Relaxed surfaces of CuNi3Pt8 (P-3m1)

Miller indices refer to the conventional cell with roughly a = 5.5 Å, c = 6.6 Å. A slab's termination, or an adsorbate's site, needn't be the most stable one. Unless it was free, the lattice is the bulk crystal's, which may come from another functional.

A (02-21) slab (4 Cu, 12 Ni and 32 Pt atoms), relaxed in r2SCAN:
48
Lattice="5.4589 0 0 -2.7295 13.9831 0 0 0 20.9825" pbc="T T F"
Cu 0 0.004 7.115
Pt 1.368 2.227 7.19
Pt 4.091 2.227 7.19
Pt 0 4.737 7.153
Pt 2.729 4.734 7.172
Ni 1.367 6.989 7.195
Ni 4.092 6.989 7.195
Pt 0 9.224 7.21
Pt 2.729 9.223 7.188
Pt -1.363 11.707 7.166
Pt 1.363 11.707 7.166
Ni 0 13.973 7.171
Pt 1.359 5.594 9.341
Pt 4.1 5.594 9.341
Pt 0 12.6 9.336
Pt 2.729 12.591 9.343
Ni 1.358 0.809 9.362
Ni 4.101 0.809 9.362
Pt 0 3.002 9.44
Pt 2.729 2.999 9.433
Ni 0 7.804 9.383
Cu 2.729 7.802 9.366
Pt -1.362 9.999 9.454
Pt 1.362 9.999 9.454
Pt 0 6.387 11.543
Pt 2.729 6.389 11.549
Pt -1.368 13.373 11.528
Pt 1.368 13.373 11.528
Ni 0 1.585 11.6
Cu 2.729 1.587 11.618
Pt 1.359 3.796 11.641
Pt 4.1 3.796 11.641
Ni -1.358 8.58 11.621
Ni 1.358 8.58 11.621
Pt 0 10.781 11.639
Pt 2.729 10.772 11.646
Pt 0 0.165 13.773
Pt 2.729 0.165 13.795
Ni 1.367 2.4 13.787
Ni 4.092 2.4 13.787
Pt 0 4.653 13.829
Pt 2.729 4.656 13.81
Pt -1.368 7.162 13.792
Pt 1.368 7.162 13.792
Ni 2.729 9.399 13.811
Pt -1.366 11.665 13.816
Pt 1.366 11.665 13.816
Cu 0 9.385 13.867

A (02-21) slab with F added as an adsorbate (4 Cu, 1 F, 12 Ni and 32 Pt atoms), relaxed in r2SCAN with the first 24 atoms held:
49
Lattice="5.4589 0 0 -2.7295 13.9831 0 0 0 20.9825" pbc="T T F"
Cu 0 0.004 5.865
Pt 1.368 2.227 5.94
Pt 4.091 2.227 5.94
Pt 0 4.737 5.903
Pt 2.729 4.734 5.922
Ni 1.367 6.989 5.945
Ni 4.092 6.989 5.945
Pt 2.729 9.223 5.938
Pt -1.363 11.707 5.916
Pt 1.363 11.707 5.916
Ni 0 13.973 5.921
Pt 0 9.224 5.96
Ni 1.358 0.809 8.112
Ni 4.101 0.809 8.112
Pt 1.359 5.594 8.091
Pt 4.1 5.594 8.091
Ni 0 7.804 8.133
Cu 2.729 7.802 8.116
Pt 0 12.6 8.086
Pt 2.729 12.591 8.093
Pt 0 3.002 8.19
Pt 2.729 2.999 8.183
Pt -1.362 9.999 8.204
Pt 1.362 9.999 8.204
Pt 0 6.389 10.285
Pt 2.729 6.397 10.285
Pt -1.368 13.371 10.266
Pt 1.37 13.37 10.265
Ni 0.002 1.594 10.403
Cu 2.731 1.592 10.399
Pt 1.357 3.783 10.397
Pt 4.104 3.783 10.397
Ni -1.356 8.58 10.365
Ni 1.358 8.581 10.366
Pt 0.001 10.777 10.388
Pt 2.73 10.771 10.394
Pt 2.732 0.082 12.512
Pt 0.003 0.164 12.524
Pt 2.731 4.768 12.517
Pt -1.359 7.187 12.546
Pt 1.364 7.186 12.546
Pt 0.003 4.676 12.567
Cu 0.002 9.392 12.629
Ni 2.73 9.402 12.564
Pt -1.371 11.648 12.567
Pt 1.373 11.649 12.567
Ni 1.425 2.413 12.669
Ni 4.04 2.413 12.67
F 2.732 2.289 14.152

A (02-21) slab with F added as an adsorbate (4 Cu, 1 F, 12 Ni and 32 Pt atoms), relaxed in r2SCAN with the first 24 atoms held:
49
Lattice="5.4589 0 0 -2.7295 13.9831 0 0 0 20.9825" pbc="T T F"
Cu 0 0.004 5.865
Pt 1.368 2.227 5.94
Pt 4.091 2.227 5.94
Pt 0 4.737 5.903
Pt 2.729 4.734 5.922
Ni 1.367 6.989 5.945
Ni 4.092 6.989 5.945
Pt 2.729 9.223 5.938
Pt -1.363 11.707 5.916
Pt 1.363 11.707 5.916
Ni 0 13.973 5.921
Pt 0 9.224 5.96
Ni 1.358 0.809 8.112
Ni 4.101 0.809 8.112
Pt 1.359 5.594 8.091
Pt 4.1 5.594 8.091
Ni 0 7.804 8.133
Cu 2.729 7.802 8.116
Pt 0 12.6 8.086
Pt 2.729 12.591 8.093
Pt 0 3.002 8.19
Pt 2.729 2.999 8.183
Pt -1.362 9.999 8.204
Pt 1.362 9.999 8.204
Ni 0.003 1.58 10.349
Pt 0.001 6.386 10.306
Pt 2.73 6.372 10.276
Pt -1.366 13.374 10.272
Pt 1.37 13.374 10.272
Cu 2.732 1.583 10.372
Pt 1.359 3.786 10.387
Pt 4.103 3.786 10.388
Ni -1.366 8.582 10.37
Ni 1.37 8.583 10.37
Pt 0.001 10.787 10.379
Pt 2.73 10.764 10.412
Pt 0.007 0.159 12.526
Ni 1.37 2.385 12.539
Ni 4.099 2.384 12.54
Pt -1.343 7.115 12.513
Pt 1.35 7.118 12.516
Pt 2.735 0.159 12.552
Pt 0.005 4.609 12.59
Pt 2.732 4.622 12.56
Cu 0.002 9.386 12.564
Ni 2.732 9.417 12.629
Pt -1.362 11.686 12.559
Pt 1.363 11.687 12.559
F 2.73 8.412 14.217

A (02-21) slab with F added as an adsorbate (4 Cu, 1 F, 12 Ni and 32 Pt atoms), relaxed in r2SCAN with the first 24 atoms held:
49
Lattice="5.4589 0 0 -2.7295 13.9831 0 0 0 20.9825" pbc="T T F"
Cu 0 0.004 5.865
Pt 1.368 2.227 5.94
Pt 4.091 2.227 5.94
Pt 0 4.737 5.903
Pt 2.729 4.734 5.922
Ni 1.367 6.989 5.945
Ni 4.092 6.989 5.945
Pt 2.729 9.223 5.938
Pt -1.363 11.707 5.916
Pt 1.363 11.707 5.916
Ni 0 13.973 5.921
Pt 0 9.224 5.96
Ni 1.358 0.809 8.112
Ni 4.101 0.809 8.112
Pt 1.359 5.594 8.091
Pt 4.1 5.594 8.091
Ni 0 7.804 8.133
Cu 2.729 7.802 8.116
Pt 0 12.6 8.086
Pt 2.729 12.591 8.093
Pt 0 3.002 8.19
Pt 2.729 2.999 8.183
Pt -1.362 9.999 8.204
Pt 1.362 9.999 8.204
Ni 0.004 1.581 10.349
Pt -0.023 6.385 10.305
Pt 2.732 6.374 10.28
Pt -1.364 13.375 10.271
Pt 1.372 13.374 10.272
Cu 2.73 1.585 10.371
Pt 1.358 3.793 10.385
Pt 4.102 3.785 10.389
Ni -1.366 8.587 10.363
Ni 1.366 8.577 10.376
Pt 0.003 10.786 10.382
Pt 2.73 10.761 10.415
Pt 0.016 0.167 12.526
Ni 1.372 2.395 12.539
Ni 4.105 2.388 12.541
Pt 1.37 7.096 12.504
Pt -1.333 7.168 12.526
Pt 2.743 0.166 12.551
Pt 0.004 4.622 12.584
Pt 2.735 4.623 12.56
Cu 0.087 9.399 12.576
Pt -1.343 11.696 12.555
Pt 1.384 11.696 12.564
Ni 2.768 9.426 12.65
F 3.363 8.505 14.21
